Relaxed structures from a DFT study of gaseous Mn(allyl); name: (allyl)manganese

They can include metastable forms and fragments. An ion may have rearranged or come apart. Learned potentials proposed many of the starting structures.

The neutral form of Mn(allyl) (3 C, 5 H and 1 Mn atoms, septet), relaxed in ωB97X-D3(BJ):
9
pbc="F F F"
Mn -1.285 -1.227 -0.558
C 0.565 0.031 -1.114
C 0.008 0.587 0.044
C -0.289 -0.132 1.208
H 1.245 -0.817 -1.02
H 0.69 0.636 -2.001
H -0.469 1.561 -0.063
H 0.329 -0.992 1.472
H -0.794 0.354 2.032

The cation of Mn(allyl) (3 C, 5 H and 1 Mn atoms, charge +1, sextet), relaxed in ωB97X-D3(BJ):
9
pbc="F F F"
Mn -1.344 -1.216 -0.315
C 0.61 0.088 -1.122
C 0.004 0.595 -0.014
C -0.347 -0.232 1.152
H 1.124 -0.879 -1.084
H 0.763 0.682 -2.013
H -0.401 1.605 -0.064
H 0.441 -0.911 1.488
H -0.85 0.267 1.972

The anion of Mn(allyl) (3 C, 5 H and 1 Mn atoms, charge -1, sextet), relaxed in ωB97X-D3(BJ):
9
pbc="F F F"
Mn -1.132 1.838 0.15
C -0.671 -0.68 0.843
C 0.489 -0.198 0.239
C 0.645 0.292 -1.058
H -1.513 -1.015 0.243
H -0.665 -0.979 1.884
H 1.32 0.006 0.918
H 1.599 0.69 -1.384
H -0.073 0.046 -1.835
